Relaxed structures from a DFT study of an adlayer of atomic H on Si-terminated IrSi(011) (axes b < a < c)

They can include metastable forms and reference structures, such as a clean host or a free molecule. Learned potentials proposed many of the starting structures, and made any amorphous part.

A slab (H20Ir48Si48), relaxed in rev-vdW-DF2 with the first 48 atoms held:
116
Lattice="13.176 0 0 -5.5698 11.9409 0 0 0 22.5" pbc="T T F"
Si 6.923 2.416 6
Si -0.296 2.818 6
Si 2.237 5.401 6
Si 8.194 5.803 6
Si -2.449 8.386 6
Si 3.507 8.788 6
Si 6.04 11.371 6
Si -1.179 11.774 6
Ir 0.398 0.6 6.788
Ir 4.62 2.107 6.788
Ir 8.888 3.585 6.788
Ir -0.066 5.092 6.788
Ir 4.201 6.571 6.788
Ir 8.423 8.078 6.788
Ir -0.485 9.556 6.788
Ir 3.737 11.063 6.788
Ir 6.696 0.194 7.05
Ir 10.963 1.672 7.05
Ir 2.009 3.179 7.05
Ir 6.277 4.657 7.05
Ir -2.677 6.164 7.05
Ir 1.59 7.643 7.05
Ir 5.812 9.15 7.05
Ir -3.096 10.628 7.05
Si 2.703 0.961 7.837
Si 8.66 1.364 7.837
Si 11.193 3.947 7.837
Si 3.973 4.349 7.837
Si 6.506 6.932 7.837
Si -0.713 7.334 7.837
Si 1.82 9.917 7.837
Si 7.777 10.319 7.837
Si 12.434 0.724 8.916
Si 5.215 1.126 8.916
Si 7.747 3.709 8.916
Si 0.528 4.111 8.916
Si 3.061 6.694 8.916
Si 9.018 7.096 8.916
Si -1.625 9.68 8.916
Si 4.331 10.082 8.916
Ir 10.131 0.415 9.704
Ir 1.222 1.894 9.704
Ir 5.444 3.401 9.704
Ir 9.712 4.879 9.704
Ir 0.758 6.386 9.704
Ir 5.025 7.864 9.704
Ir -3.929 9.371 9.704
Ir 0.339 10.849 9.704
Ir 7.491 1.476 9.895
Ir 7.103 5.92 9.894
Ir 6.606 10.415 9.898
Ir -2.287 11.887 9.9
Ir -1.382 2.962 9.976
Ir 2.822 4.473 9.97
Ir -1.857 7.481 9.97
Ir 2.433 8.93 9.958
Si 9.489 2.621 10.646
Si -1.198 5.267 10.643
Si 4.833 5.623 10.627
Si 7.302 8.214 10.639
Si 0.159 8.611 10.64
Si 2.619 11.239 10.62
Si -4.582 11.581 10.646
Si 3.49 2.241 10.66
Si -0.885 10.858 11.839
Si 5.078 11.243 11.848
Si 0.019 1.878 11.87
Si 5.957 2.318 11.855
Si 8.523 4.899 11.86
Si 1.241 5.258 11.863
Si 3.8 7.819 11.852
Si -3.427 8.291 11.856
Ir 6.664 0.103 12.469
Ir 10.883 1.561 12.54
Ir 6.225 4.602 12.475
Ir -2.718 6.08 12.529
Ir 1.486 7.544 12.522
Ir 5.776 9.03 12.49
Ir -3.173 10.58 12.495
Ir 4.026 1.135 12.616
Ir 8.255 2.635 12.597
Ir 1.968 3.061 12.554
Ir -0.721 4.03 12.635
Ir 3.516 5.537 12.63
Ir 7.832 7.112 12.604
Ir -1.172 8.562 12.622
Ir 3.109 10.001 12.604
Ir 7.369 11.565 12.615
Si 8.914 0.433 13.491
Si 1.714 0.807 13.54
Si 4.264 3.387 13.547
Si -0.473 6.393 13.535
Si 5.564 6.767 13.496
Si 8.057 9.371 13.522
Si 0.864 9.765 13.506
Si 10.19 3.785 13.551
H 6.435 0.334 14.039
H 6.524 4.479 14.046
H 11.195 1.449 14.105
H 1.821 3.248 14.132
H 10.216 6.28 14.099
H 1.715 7.504 14.102
H 5.636 9.24 14.068
H -2.935 10.521 14.075
H -0.427 4.157 14.212
H 3.503 5.855 14.209
H -1.178 8.875 14.201
H 3.408 10.144 14.18
H 8.969 0.378 14.984
H 1.638 0.844 15.036
H 4.448 3.314 15.029
H 10.049 3.885 15.037
H -0.336 6.32 15.018
H 5.483 6.832 14.987
H 8.155 9.326 15.017
H 0.738 9.886 14.987

A slab (H20Ir48Si48), relaxed in rev-vdW-DF2 with the first 48 atoms held:
116
Lattice="13.176 0 0 -5.5698 11.9409 0 0 0 22.5" pbc="T T F"
Si 6.923 2.416 6
Si -0.296 2.818 6
Si 2.237 5.401 6
Si 8.194 5.803 6
Si -2.449 8.386 6
Si 3.507 8.788 6
Si 6.04 11.371 6
Si -1.179 11.774 6
Ir 0.398 0.6 6.788
Ir 4.62 2.107 6.788
Ir 8.888 3.585 6.788
Ir -0.066 5.092 6.788
Ir 4.201 6.571 6.788
Ir 8.423 8.078 6.788
Ir -0.485 9.556 6.788
Ir 3.737 11.063 6.788
Ir 6.696 0.194 7.05
Ir 10.963 1.672 7.05
Ir 2.009 3.179 7.05
Ir 6.277 4.657 7.05
Ir -2.677 6.164 7.05
Ir 1.59 7.643 7.05
Ir 5.812 9.15 7.05
Ir -3.096 10.628 7.05
Si 2.703 0.961 7.837
Si 8.66 1.364 7.837
Si 11.193 3.947 7.837
Si 3.973 4.349 7.837
Si 6.506 6.932 7.837
Si -0.713 7.334 7.837
Si 1.82 9.917 7.837
Si 7.777 10.319 7.837
Si 12.434 0.724 8.916
Si 5.215 1.126 8.916
Si 7.747 3.709 8.916
Si 0.528 4.111 8.916
Si 3.061 6.694 8.916
Si 9.018 7.096 8.916
Si -1.625 9.68 8.916
Si 4.331 10.082 8.916
Ir 10.131 0.415 9.704
Ir 1.222 1.894 9.704
Ir 5.444 3.401 9.704
Ir 9.712 4.879 9.704
Ir 0.758 6.386 9.704
Ir 5.025 7.864 9.704
Ir -3.929 9.371 9.704
Ir 0.339 10.849 9.704
Ir 7.101 5.917 9.893
Ir -1.879 7.448 9.896
Ir 6.605 10.415 9.897
Ir -2.284 11.891 9.902
Ir 7.514 1.508 9.968
Ir -1.366 2.963 9.968
Ir 2.825 4.473 9.971
Ir 2.417 8.928 9.967
Si 9.531 2.637 10.633
Si -1.186 5.271 10.622
Si 4.832 5.627 10.633
Si 7.306 8.216 10.636
Si 2.607 11.235 10.642
Si -4.58 11.577 10.642
Si 3.487 2.24 10.663
Si 0.117 8.596 10.653
Si 8.496 4.878 11.839
Si -3.399 8.299 11.848
Si 0.028 1.871 11.869
Si 5.933 2.312 11.863
Si 1.255 5.269 11.856
Si 3.794 7.828 11.852
Si -0.855 10.883 11.859
Si 5.066 11.236 11.853
Ir 6.66 0.11 12.53
Ir 10.886 1.565 12.518
Ir 6.202 4.611 12.474
Ir -2.712 6.075 12.47
Ir 1.486 7.543 12.545
Ir 5.78 9.03 12.489
Ir -3.148 10.575 12.497
Ir 4.013 1.141 12.628
Ir 8.203 2.585 12.617
Ir 1.966 3.065 12.557
Ir -0.702 4.039 12.613
Ir 3.517 5.546 12.637
Ir 7.847 7.111 12.594
Ir -1.118 8.618 12.604
Ir 3.094 9.995 12.626
Ir 7.371 11.558 12.608
Si 8.917 0.42 13.524
Si 1.709 0.797 13.543
Si 10.233 3.783 13.509
Si -0.474 6.41 13.502
Si 5.574 6.78 13.495
Si 8.074 9.37 13.512
Si 0.822 9.77 13.55
Si 4.252 3.39 13.559
H 10.226 6.304 14.04
H 6.428 0.312 14.101
H 11.194 1.461 14.085
H 1.815 3.247 14.135
H 6.43 4.555 14.057
H 1.72 7.495 14.122
H 5.649 9.248 14.067
H -2.84 10.448 14.066
H 8.183 2.895 14.197
H -0.395 4.196 14.186
H 3.52 5.875 14.213
H 3.386 10.116 14.205
H 9.056 0.344 15.007
H 1.628 0.838 15.038
H 4.439 3.323 15.042
H 10.104 3.907 14.99
H -0.424 6.361 14.995
H 5.495 6.843 14.985
H 8.171 9.318 15.006
H 0.69 9.866 15.036

A slab (H24Ir48Si48), relaxed in rev-vdW-DF2 with the first 48 atoms held:
120
Lattice="13.176 0 0 -5.5698 11.9409 0 0 0 22.5" pbc="T T F"
Si 6.923 2.416 6
Si -0.296 2.818 6
Si 2.237 5.401 6
Si 8.194 5.803 6
Si -2.449 8.386 6
Si 3.507 8.788 6
Si 6.04 11.371 6
Si -1.179 11.774 6
Ir 0.398 0.6 6.788
Ir 4.62 2.107 6.788
Ir 8.888 3.585 6.788
Ir -0.066 5.092 6.788
Ir 4.201 6.571 6.788
Ir 8.423 8.078 6.788
Ir -0.485 9.556 6.788
Ir 3.737 11.063 6.788
Ir 6.696 0.194 7.05
Ir 10.963 1.672 7.05
Ir 2.009 3.179 7.05
Ir 6.277 4.657 7.05
Ir -2.677 6.164 7.05
Ir 1.59 7.643 7.05
Ir 5.812 9.15 7.05
Ir -3.096 10.628 7.05
Si 2.703 0.961 7.837
Si 8.66 1.364 7.837
Si 11.193 3.947 7.837
Si 3.973 4.349 7.837
Si 6.506 6.932 7.837
Si -0.713 7.334 7.837
Si 1.82 9.917 7.837
Si 7.777 10.319 7.837
Si 12.434 0.724 8.916
Si 5.215 1.126 8.916
Si 7.747 3.709 8.916
Si 0.528 4.111 8.916
Si 3.061 6.694 8.916
Si 9.018 7.096 8.916
Si -1.625 9.68 8.916
Si 4.331 10.082 8.916
Ir 10.131 0.415 9.704
Ir 1.222 1.894 9.704
Ir 5.444 3.401 9.704
Ir 9.712 4.879 9.704
Ir 0.758 6.386 9.704
Ir 5.025 7.864 9.704
Ir -3.929 9.371 9.704
Ir 0.339 10.849 9.704
Ir 7.5 1.491 9.953
Ir -1.377 2.95 9.953
Ir 2.814 4.477 9.953
Ir 7.112 5.935 9.953
Ir -1.873 7.462 9.953
Ir 2.426 8.92 9.953
Ir 6.617 10.447 9.953
Ir -2.26 11.905 9.953
Si 3.484 2.273 10.63
Si 9.519 2.626 10.63
Si -1.203 5.259 10.63
Si 4.832 5.611 10.63
Si 7.287 8.244 10.63
Si 0.146 8.596 10.63
Si 2.601 11.229 10.63
Si -4.54 11.581 10.63
Si -0.028 1.816 11.847
Si 5.902 2.235 11.847
Si 8.462 4.802 11.847
Si 1.216 5.22 11.847
Si 3.775 7.787 11.847
Si -3.47 8.206 11.847
Si -0.911 10.772 11.846
Si 5.019 11.191 11.847
Ir 6.631 0.015 12.509
Ir 10.828 1.538 12.509
Ir 1.944 3 12.509
Ir 6.142 4.523 12.509
Ir -2.742 5.986 12.51
Ir 1.456 7.508 12.51
Ir 5.747 8.971 12.509
Ir -3.231 10.493 12.509
Ir 3.966 0.997 12.603
Ir 8.159 2.523 12.602
Ir -0.72 3.983 12.603
Ir 3.472 5.509 12.603
Ir 7.769 6.968 12.603
Ir -1.214 8.494 12.603
Ir 3.083 9.953 12.603
Ir 7.275 11.479 12.603
Si 8.878 0.369 13.515
Si 1.71 0.738 13.516
Si 4.192 3.354 13.516
Si 10.2 3.724 13.516
Si -0.495 6.34 13.516
Si 5.513 6.709 13.516
Si 7.995 9.325 13.516
Si 0.827 9.694 13.516
H 6.483 0.211 14.087
H 11.066 1.486 14.087
H 1.797 3.195 14.087
H 6.381 4.472 14.087
H 10.287 6.18 14.088
H 1.694 7.457 14.087
H 5.6 9.166 14.087
H -2.992 10.442 14.087
H 4.259 1.091 14.184
H 8.119 2.828 14.184
H -0.427 4.077 14.184
H 3.433 5.813 14.185
H 8.062 7.061 14.184
H -1.255 8.797 14.185
H 3.376 10.046 14.184
H 7.235 11.783 14.185
H 9.012 0.288 14.998
H 1.58 0.826 14.998
H 4.326 3.273 14.998
H 10.069 3.811 14.998
H -0.361 6.258 14.999
H 5.383 6.796 14.999
H 8.129 9.243 14.998
H 0.696 9.782 14.998

A slab (H24Ir48Si48), relaxed in rev-vdW-DF2 with the first 48 atoms held:
120
Lattice="13.176 0 0 -5.5698 11.9409 0 0 0 22.5" pbc="T T F"
Si 6.923 2.416 6
Si -0.296 2.818 6
Si 2.237 5.401 6
Si 8.194 5.803 6
Si -2.449 8.386 6
Si 3.507 8.788 6
Si 6.04 11.371 6
Si -1.179 11.774 6
Ir 0.398 0.6 6.788
Ir 4.62 2.107 6.788
Ir 8.888 3.585 6.788
Ir -0.066 5.092 6.788
Ir 4.201 6.571 6.788
Ir 8.423 8.078 6.788
Ir -0.485 9.556 6.788
Ir 3.737 11.063 6.788
Ir 6.696 0.194 7.05
Ir 10.963 1.672 7.05
Ir 2.009 3.179 7.05
Ir 6.277 4.657 7.05
Ir -2.677 6.164 7.05
Ir 1.59 7.643 7.05
Ir 5.812 9.15 7.05
Ir -3.096 10.628 7.05
Si 2.703 0.961 7.837
Si 8.66 1.364 7.837
Si 11.193 3.947 7.837
Si 3.973 4.349 7.837
Si 6.506 6.932 7.837
Si -0.713 7.334 7.837
Si 1.82 9.917 7.837
Si 7.777 10.319 7.837
Si 12.434 0.724 8.916
Si 5.215 1.126 8.916
Si 7.747 3.709 8.916
Si 0.528 4.111 8.916
Si 3.061 6.694 8.916
Si 9.018 7.096 8.916
Si -1.625 9.68 8.916
Si 4.331 10.082 8.916
Ir 10.131 0.415 9.704
Ir 1.222 1.894 9.704
Ir 5.444 3.401 9.704
Ir 9.712 4.879 9.704
Ir 0.758 6.386 9.704
Ir 5.025 7.864 9.704
Ir -3.929 9.371 9.704
Ir 0.339 10.849 9.704
Ir 2.799 4.454 9.891
Ir 7.504 1.499 9.955
Ir -1.375 2.957 9.954
Ir 7.102 5.939 9.985
Ir -1.873 7.469 9.953
Ir 2.432 8.932 9.965
Ir 6.623 10.444 9.964
Ir -2.257 11.909 9.957
Si 3.5 2.278 10.616
Si 9.521 2.631 10.629
Si -1.2 5.27 10.629
Si 0.146 8.6 10.626
Si 2.603 11.238 10.633
Si -4.535 11.581 10.631
Si 4.801 5.593 10.652
Si 7.302 8.222 10.682
Si -0.023 1.842 11.835
Si 5.904 2.262 11.839
Si 8.464 4.838 11.823
Si 1.25 5.258 11.837
Si 3.819 7.828 11.849
Si 5.035 11.215 11.846
Si -3.484 8.232 11.863
Si -0.903 10.791 11.854
Ir 6.642 0.038 12.507
Ir 10.835 1.567 12.511
Ir 1.967 3.045 12.456
Ir -2.732 6.017 12.505
Ir 1.498 7.527 12.512
Ir 5.783 9.011 12.548
Ir -3.219 10.512 12.542
Ir 3.972 1.022 12.608
Ir 8.164 2.556 12.602
Ir -0.705 4.009 12.601
Ir 6.131 4.51 12.565
Ir 3.541 5.587 12.595
Ir -1.202 8.507 12.602
Ir 3.103 9.98 12.614
Ir 7.288 11.523 12.608
Ir 7.766 6.996 12.837
Si 8.887 0.398 13.516
Si 1.727 0.781 13.511
Si 4.183 3.379 13.507
Si 10.211 3.755 13.502
Si -0.46 6.361 13.505
Si 0.842 9.707 13.514
Si 5.435 6.765 13.592
Si 8.007 9.426 13.582
H 1.809 3.253 14.033
H 7.836 5.843 13.974
H 6.492 0.225 14.086
H 11.059 1.517 14.091
H 6.301 4.349 14.141
H -2.817 6.195 14.088
H 1.817 7.406 14.076
H 5.604 9.203 14.124
H -2.944 10.483 14.114
H 4.261 1.105 14.193
H 8.137 2.85 14.184
H -0.424 4.097 14.185
H -1.234 8.811 14.183
H 3.38 10.081 14.197
H 7.227 11.85 14.185
H 8.134 7.387 14.345
H 9.017 0.323 15
H 1.575 0.909 14.989
H 4.222 3.325 15
H 10.067 3.852 14.984
H -0.331 6.28 14.988
H 0.707 9.8 14.997
H 5.264 6.844 15.078
H 8.118 9.408 15.071

A slab (H24Ir48Si48), relaxed in rev-vdW-DF2 with the first 48 atoms held:
120
Lattice="13.176 0 0 -5.5698 11.9409 0 0 0 22.5" pbc="T T F"
Si 6.923 2.416 6
Si -0.296 2.818 6
Si 2.237 5.401 6
Si 8.194 5.803 6
Si -2.449 8.386 6
Si 3.507 8.788 6
Si 6.04 11.371 6
Si -1.179 11.774 6
Ir 0.398 0.6 6.788
Ir 4.62 2.107 6.788
Ir 8.888 3.585 6.788
Ir -0.066 5.092 6.788
Ir 4.201 6.571 6.788
Ir 8.423 8.078 6.788
Ir -0.485 9.556 6.788
Ir 3.737 11.063 6.788
Ir 6.696 0.194 7.05
Ir 10.963 1.672 7.05
Ir 2.009 3.179 7.05
Ir 6.277 4.657 7.05
Ir -2.677 6.164 7.05
Ir 1.59 7.643 7.05
Ir 5.812 9.15 7.05
Ir -3.096 10.628 7.05
Si 2.703 0.961 7.837
Si 8.66 1.364 7.837
Si 11.193 3.947 7.837
Si 3.973 4.349 7.837
Si 6.506 6.932 7.837
Si -0.713 7.334 7.837
Si 1.82 9.917 7.837
Si 7.777 10.319 7.837
Si 12.434 0.724 8.916
Si 5.215 1.126 8.916
Si 7.747 3.709 8.916
Si 0.528 4.111 8.916
Si 3.061 6.694 8.916
Si 9.018 7.096 8.916
Si -1.625 9.68 8.916
Si 4.331 10.082 8.916
Ir 10.131 0.415 9.704
Ir 1.222 1.894 9.704
Ir 5.444 3.401 9.704
Ir 9.712 4.879 9.704
Ir 0.758 6.386 9.704
Ir 5.025 7.864 9.704
Ir -3.929 9.371 9.704
Ir 0.339 10.849 9.704
Ir 2.801 4.455 9.895
Ir 7.503 1.506 9.958
Ir -1.375 2.958 9.955
Ir 7.096 5.931 10.019
Ir -1.872 7.466 9.956
Ir 2.431 8.932 9.965
Ir 6.623 10.449 9.963
Ir -2.256 11.911 9.958
Si 3.505 2.281 10.615
Si 9.523 2.627 10.632
Si -1.198 5.269 10.633
Si 0.146 8.6 10.627
Si 2.598 11.243 10.634
Si -4.534 11.583 10.632
Si 4.805 5.58 10.669
Si 7.293 8.235 10.669
Si -0.024 1.837 11.836
Si 8.481 4.826 11.805
Si 1.257 5.26 11.837
Si 3.814 7.833 11.84
Si 5.032 11.221 11.847
Si 5.909 2.311 11.86
Si -3.473 8.227 11.862
Si -0.898 10.794 11.855
Ir 1.963 3.045 12.449
Ir 6.638 0.053 12.507
Ir 10.838 1.565 12.515
Ir -2.736 6.01 12.518
Ir 1.502 7.522 12.515
Ir 5.769 9.021 12.547
Ir -3.215 10.511 12.528
Ir 3.975 1.031 12.607
Ir 8.172 2.559 12.612
Ir -0.704 4.007 12.602
Ir 3.557 5.587 12.615
Ir -1.196 8.504 12.605
Ir 3.092 9.982 12.612
Ir 7.292 11.514 12.61
Ir 7.768 7.004 12.736
Ir 6.175 4.541 12.767
Si 8.886 0.393 13.516
Si 1.729 0.773 13.506
Si 4.146 3.367 13.537
Si 10.218 3.753 13.515
Si -0.462 6.36 13.51
Si 0.839 9.714 13.514
Si 5.408 6.815 13.605
Si 8.011 9.389 13.558
H 7.379 5.501 13.663
H 1.779 3.242 14.026
H 6.486 0.233 14.086
H 11.064 1.51 14.095
H -2.858 6.193 14.097
H 1.814 7.41 14.081
H 5.612 9.251 14.119
H -2.954 10.476 14.102
H 4.275 1.108 14.19
H 8.17 2.834 14.198
H -0.422 4.1 14.186
H -1.235 8.803 14.187
H 3.37 10.079 14.196
H 7.241 11.826 14.19
H 6.149 4.127 14.3
H 8.156 7.237 14.277
H 9.019 0.317 15
H 1.584 0.904 14.985
H 4.127 3.296 15.029
H 10.083 3.843 14.998
H -0.325 6.276 14.992
H 8.138 9.343 15.043
H 0.704 9.808 14.996
H 5.304 6.918 15.094

A slab (H24Ir48Si48), relaxed in rev-vdW-DF2 with the first 48 atoms held:
120
Lattice="13.176 0 0 -5.5698 11.9409 0 0 0 22.5" pbc="T T F"
Si 6.923 2.416 6
Si -0.296 2.818 6
Si 2.237 5.401 6
Si 8.194 5.803 6
Si -2.449 8.386 6
Si 3.507 8.788 6
Si 6.04 11.371 6
Si -1.179 11.774 6
Ir 0.398 0.6 6.788
Ir 4.62 2.107 6.788
Ir 8.888 3.585 6.788
Ir -0.066 5.092 6.788
Ir 4.201 6.571 6.788
Ir 8.423 8.078 6.788
Ir -0.485 9.556 6.788
Ir 3.737 11.063 6.788
Ir 6.696 0.194 7.05
Ir 10.963 1.672 7.05
Ir 2.009 3.179 7.05
Ir 6.277 4.657 7.05
Ir -2.677 6.164 7.05
Ir 1.59 7.643 7.05
Ir 5.812 9.15 7.05
Ir -3.096 10.628 7.05
Si 2.703 0.961 7.837
Si 8.66 1.364 7.837
Si 11.193 3.947 7.837
Si 3.973 4.349 7.837
Si 6.506 6.932 7.837
Si -0.713 7.334 7.837
Si 1.82 9.917 7.837
Si 7.777 10.319 7.837
Si 12.434 0.724 8.916
Si 5.215 1.126 8.916
Si 7.747 3.709 8.916
Si 0.528 4.111 8.916
Si 3.061 6.694 8.916
Si 9.018 7.096 8.916
Si -1.625 9.68 8.916
Si 4.331 10.082 8.916
Ir 10.131 0.415 9.704
Ir 1.222 1.894 9.704
Ir 5.444 3.401 9.704
Ir 9.712 4.879 9.704
Ir 0.758 6.386 9.704
Ir 5.025 7.864 9.704
Ir -3.929 9.371 9.704
Ir 0.339 10.849 9.704
Ir 7.097 5.909 9.883
Ir 7.506 1.496 9.956
Ir -1.373 2.954 9.958
Ir 2.815 4.482 9.956
Ir -1.864 7.473 9.982
Ir 2.419 8.921 9.961
Ir 6.624 10.437 9.962
Ir -2.254 11.913 9.956
Si 3.485 2.279 10.632
Si 9.523 2.635 10.633
Si -1.204 5.263 10.632
Si 4.83 5.624 10.614
Si 7.293 8.204 10.642
Si 2.602 11.232 10.63
Si -4.536 11.582 10.635
Si 0.123 8.607 10.68
Si 5.923 2.25 11.842
Si 8.491 4.838 11.831
Si 1.223 5.24 11.845
Si 3.786 7.806 11.843
Si -3.427 8.26 11.832
Si 5.045 11.204 11.845
Si -0.011 1.823 11.851
Si -0.875 10.786 11.858
Ir 6.172 4.572 12.45
Ir 6.653 0.038 12.539
Ir 10.846 1.55 12.511
Ir 1.956 3.022 12.515
Ir -2.754 5.992 12.542
Ir 1.461 7.532 12.537
Ir 5.762 8.98 12.527
Ir -3.191 10.541 12.51
Ir 3.99 1.025 12.611
Ir 8.174 2.55 12.608
Ir -0.715 3.993 12.61
Ir 3.485 5.533 12.604
Ir 7.834 7.064 12.584
Ir 3.11 9.971 12.601
Ir 7.297 11.478 12.621
Ir -1.18 8.526 12.832
Si 8.902 0.399 13.522
Si 1.722 0.769 13.521
Si 4.215 3.386 13.499
Si 10.209 3.735 13.526
Si 5.55 6.735 13.487
Si 8.041 9.314 13.533
Si -0.452 6.312 13.562
Si 0.917 9.746 13.578
H 6.418 4.515 14.029
H -2.244 8.136 13.991
H 6.502 0.262 14.113
H 11.092 1.498 14.088
H 1.819 3.221 14.094
H 10.109 6.141 14.105
H 1.718 7.461 14.112
H 5.619 9.172 14.105
H -3.011 10.516 14.095
H 4.276 1.126 14.192
H 8.118 2.834 14.195
H -0.422 4.027 14.193
H 3.474 5.839 14.186
H 3.442 10.073 14.175
H 7.259 11.772 14.204
H -0.977 9.005 14.347
H 9.043 0.304 15.003
H 1.594 0.854 15.004
H 4.391 3.315 14.978
H 10.089 3.804 15.011
H -0.309 6.196 15.043
H 5.479 6.762 14.979
H 8.202 9.222 15.019
H 0.864 9.838 15.068

A slab (H28Ir48Si48), relaxed in rev-vdW-DF2 with the first 48 atoms held:
124
Lattice="13.176 0 0 -5.5698 11.9409 0 0 0 22.5" pbc="T T F"
Si 6.923 2.416 6
Si -0.296 2.818 6
Si 2.237 5.401 6
Si 8.194 5.803 6
Si -2.449 8.386 6
Si 3.507 8.788 6
Si 6.04 11.371 6
Si -1.179 11.774 6
Ir 0.398 0.6 6.788
Ir 4.62 2.107 6.788
Ir 8.888 3.585 6.788
Ir -0.066 5.092 6.788
Ir 4.201 6.571 6.788
Ir 8.423 8.078 6.788
Ir -0.485 9.556 6.788
Ir 3.737 11.063 6.788
Ir 6.696 0.194 7.05
Ir 10.963 1.672 7.05
Ir 2.009 3.179 7.05
Ir 6.277 4.657 7.05
Ir -2.677 6.164 7.05
Ir 1.59 7.643 7.05
Ir 5.812 9.15 7.05
Ir -3.096 10.628 7.05
Si 2.703 0.961 7.837
Si 8.66 1.364 7.837
Si 11.193 3.947 7.837
Si 3.973 4.349 7.837
Si 6.506 6.932 7.837
Si -0.713 7.334 7.837
Si 1.82 9.917 7.837
Si 7.777 10.319 7.837
Si 12.434 0.724 8.916
Si 5.215 1.126 8.916
Si 7.747 3.709 8.916
Si 0.528 4.111 8.916
Si 3.061 6.694 8.916
Si 9.018 7.096 8.916
Si -1.625 9.68 8.916
Si 4.331 10.082 8.916
Ir 10.131 0.415 9.704
Ir 1.222 1.894 9.704
Ir 5.444 3.401 9.704
Ir 9.712 4.879 9.704
Ir 0.758 6.386 9.704
Ir 5.025 7.864 9.704
Ir -3.929 9.371 9.704
Ir 0.339 10.849 9.704
Ir 7.502 1.495 9.964
Ir -1.373 2.971 9.981
Ir 2.815 4.48 9.963
Ir 7.117 5.956 9.981
Ir -1.871 7.465 9.964
Ir 2.43 8.941 9.981
Ir 6.618 10.451 9.963
Ir -2.256 11.926 9.981
Si 9.517 2.635 10.623
Si 4.83 5.619 10.623
Si 0.144 8.605 10.623
Si -4.542 11.59 10.623
Si 3.499 2.267 10.675
Si -1.187 5.252 10.675
Si 7.302 8.237 10.675
Si 2.616 11.222 10.675
Si -0.001 1.88 11.811
Si 5.888 2.285 11.839
Si 8.489 4.865 11.81
Si 1.203 5.27 11.838
Si 3.802 7.85 11.811
Si -3.485 8.255 11.839
Si -0.884 10.836 11.81
Si 5.006 11.24 11.838
Ir 10.807 1.58 12.534
Ir 6.12 4.564 12.534
Ir 1.434 7.55 12.534
Ir -3.253 10.535 12.534
Ir 6.665 0.075 12.552
Ir 8.143 2.602 12.602
Ir 1.978 3.06 12.552
Ir 3.456 5.587 12.603
Ir -2.708 6.046 12.552
Ir -1.23 8.573 12.602
Ir 5.782 9.03 12.552
Ir 7.259 11.557 12.603
Ir 3.994 1.057 12.83
Ir -0.692 4.043 12.831
Ir 7.797 7.028 12.83
Ir 3.111 10.014 12.831
Si 1.665 0.818 13.54
Si 10.155 3.804 13.54
Si 5.468 6.789 13.54
Si 0.782 9.774 13.54
Si 8.877 0.511 13.578
Si 4.19 3.497 13.579
Si -0.496 6.481 13.578
Si 7.993 9.467 13.579
H -0.65 2.924 14.005
H 7.839 5.908 14.005
H 3.153 8.894 14.005
H -1.534 11.879 14.005
H 6.544 0.266 14.131
H 10.997 1.452 14.113
H 1.857 3.25 14.131
H 6.311 4.436 14.113
H -2.829 6.236 14.131
H 1.625 7.423 14.113
H 5.66 9.22 14.131
H -3.062 10.406 14.113
H 8.023 2.88 14.186
H 3.336 5.863 14.186
H -1.349 8.85 14.186
H 7.139 11.834 14.186
H 4.376 1.484 14.326
H -0.31 4.47 14.327
H 8.179 7.454 14.326
H 3.493 10.44 14.327
H 1.486 0.889 15.021
H 9.977 3.873 15.021
H 5.289 6.859 15.021
H 0.605 9.843 15.021
H 8.982 0.494 15.069
H 4.293 3.479 15.069
H -0.391 6.465 15.068
H 8.097 9.45 15.069
